Relaxed surfaces of NiAsS (P213)

Miller indices refer to the conventional cell with roughly a = 5.7 Å. A slab's termination, or an adsorbate's site, needn't be the most stable one. Unless it was free, the lattice is the bulk crystal's, which may come from another functional.

A (100) slab (8 As, 8 Ni and 8 S atoms), relaxed in RPBE:
24
Lattice="5.7577 0 0 0 5.7577 0 0 0 23.9966" pbc="T T F"
As 5.17 2.195 6.961
S 2.207 3.601 7.016
Ni 1.519 1.548 7.833
Ni 4.293 4.296 7.75
S 3.703 0.787 8.147
As 0.789 4.99 8.198
S 0.703 2.13 9.918
As 3.562 3.62 9.905
Ni 4.296 1.413 10.56
Ni 1.326 4.284 10.59
As 2.063 0.764 11.215
S 4.916 4.991 11.234
As 4.942 2.115 12.782
S 2.037 3.645 12.763
Ni 1.417 1.466 13.437
Ni 4.205 4.352 13.407
S 3.582 0.749 14.079
As 0.683 5.017 14.092
S 0.824 2.092 15.85
As 3.668 3.647 15.798
Ni 4.398 1.331 16.164
Ni 1.414 4.34 16.246
As 2.291 0.684 17.035
S 5.086 5.036 16.981

A (100) slab with H added as an adsorbate (16 As, 1 H, 16 Ni and 16 S atoms), relaxed in RPBE with the first 24 atoms held:
49
Lattice="5.7577 5.7577 0 -5.7577 5.7577 0 0 0 23.9966" pbc="T T F"
As -0.588 2.195 5.711
As -0.588 7.953 5.711
S -3.551 3.601 5.766
S 2.207 3.601 5.766
Ni -1.465 4.296 6.5
Ni 4.293 4.296 6.5
Ni 1.519 1.548 6.583
Ni 1.519 7.305 6.583
As -4.969 4.99 6.948
As 0.789 4.99 6.948
S -2.054 6.545 6.897
S 3.703 6.545 6.897
S 0.703 2.13 8.668
As -2.195 3.62 8.655
As 3.562 3.62 8.655
S 0.703 7.888 8.668
Ni 1.326 4.284 9.34
Ni -1.462 7.171 9.31
Ni 4.296 7.171 9.31
Ni 1.326 10.042 9.34
S -0.842 4.991 9.984
S 4.916 4.991 9.984
As -3.694 6.522 9.965
As 2.063 6.522 9.965
As -0.821 2.124 11.526
S 2.024 3.648 11.524
As -0.822 7.875 11.532
S 2.03 9.411 11.526
Ni 1.409 1.471 12.178
Ni -1.558 4.363 12.161
Ni 4.194 4.354 12.161
Ni 1.418 7.22 12.196
As 0.666 5.017 12.842
S -2.186 6.519 12.834
S 3.574 6.519 12.8
As 0.668 10.79 12.843
S 0.802 2.123 14.648
As 3.649 3.649 14.559
As -2.096 3.675 14.572
S 0.763 7.912 14.618
Ni -1.383 7.111 14.936
Ni -1.334 1.392 14.985
Ni 1.375 4.333 15.038
Ni -4.364 4.367 15.016
As 2.265 6.469 15.671
S -0.68 10.824 15.749
S -0.696 5.053 15.776
As -3.481 6.464 15.823
H 1.879 6.817 17.124

A (100) slab with H added as an adsorbate (16 As, 1 H, 16 Ni and 16 S atoms), relaxed in RPBE with the first 24 atoms held:
49
Lattice="5.7577 5.7577 0 -5.7577 5.7577 0 0 0 23.9966" pbc="T T F"
As -0.588 2.195 5.711
As -0.588 7.953 5.711
S -3.551 3.601 5.766
S 2.207 3.601 5.766
Ni -1.465 4.296 6.5
Ni 4.293 4.296 6.5
Ni 1.519 1.548 6.583
Ni 1.519 7.305 6.583
As -4.969 4.99 6.948
As 0.789 4.99 6.948
S -2.054 6.545 6.897
S 3.703 6.545 6.897
S 0.703 2.13 8.668
As -2.195 3.62 8.655
As 3.562 3.62 8.655
S 0.703 7.888 8.668
Ni 1.326 4.284 9.34
Ni -1.462 7.171 9.31
Ni 4.296 7.171 9.31
Ni 1.326 10.042 9.34
S -0.842 4.991 9.984
S 4.916 4.991 9.984
As -3.694 6.522 9.965
As 2.063 6.522 9.965
As -0.804 2.124 11.523
S 2.041 3.648 11.508
As -0.803 7.877 11.527
S 2.043 9.401 11.514
Ni -1.545 4.359 12.143
Ni 1.419 1.469 12.183
Ni 4.213 4.343 12.175
Ni 1.43 7.232 12.219
As 0.692 5.02 12.834
S -2.168 6.504 12.821
S 3.618 6.517 12.843
As 0.687 10.775 12.837
As -2.111 3.679 14.522
As -2.106 9.385 14.532
S 0.822 2.081 14.551
S 0.806 7.842 14.578
Ni -1.381 7.074 14.91
Ni 1.392 4.319 14.98
Ni 4.314 7.12 14.976
Ni 1.387 10.089 15.004
S -0.689 5.019 15.747
S -0.698 10.756 15.732
As -3.496 6.448 15.777
As 2.189 6.42 15.835
H -1.398 1.915 16.336

A (100) slab with CO added as an adsorbate (16 As, 1 C, 16 Ni, 1 O and 16 S atoms), relaxed in RPBE with the first 24 atoms held:
50
Lattice="5.7577 5.7577 0 -5.7577 5.7577 0 0 0 23.9966" pbc="T T F"
As -0.588 2.195 5.711
As -0.588 7.953 5.711
S -3.551 3.601 5.766
S 2.207 3.601 5.766
Ni -1.465 4.296 6.5
Ni 4.293 4.296 6.5
Ni 1.519 1.548 6.583
Ni 1.519 7.305 6.583
As -4.969 4.99 6.948
As 0.789 4.99 6.948
S -2.054 6.545 6.897
S 3.703 6.545 6.897
S 0.703 2.13 8.668
As -2.195 3.62 8.655
As 3.562 3.62 8.655
S 0.703 7.888 8.668
Ni 1.326 4.284 9.34
Ni -1.462 7.171 9.31
Ni 4.296 7.171 9.31
Ni 1.326 10.042 9.34
S -0.842 4.991 9.984
S 4.916 4.991 9.984
As -3.694 6.522 9.965
As 2.063 6.522 9.965
As -0.81 2.117 11.524
S 2.049 3.641 11.496
As -0.818 7.877 11.518
S 2.027 9.412 11.55
Ni -1.553 4.354 12.142
Ni 1.424 1.46 12.211
Ni 4.226 4.349 12.181
Ni 1.408 7.228 12.189
As 0.686 5.013 12.815
S -2.171 6.511 12.815
S 3.578 6.512 12.812
As 0.708 10.76 12.928
S 0.803 2.109 14.536
As -2.066 3.647 14.485
S 0.799 7.798 14.51
As -2.105 9.408 14.532
Ni -1.369 7.088 14.898
Ni 4.374 7.099 14.881
Ni 1.397 4.333 14.971
Ni 1.415 10.056 15.205
S -0.684 5.021 15.732
As 2.268 6.421 15.748
S 4.964 5.07 15.781
As -3.474 6.613 15.811
C 1.75 9.653 16.964
O 1.903 9.453 18.086
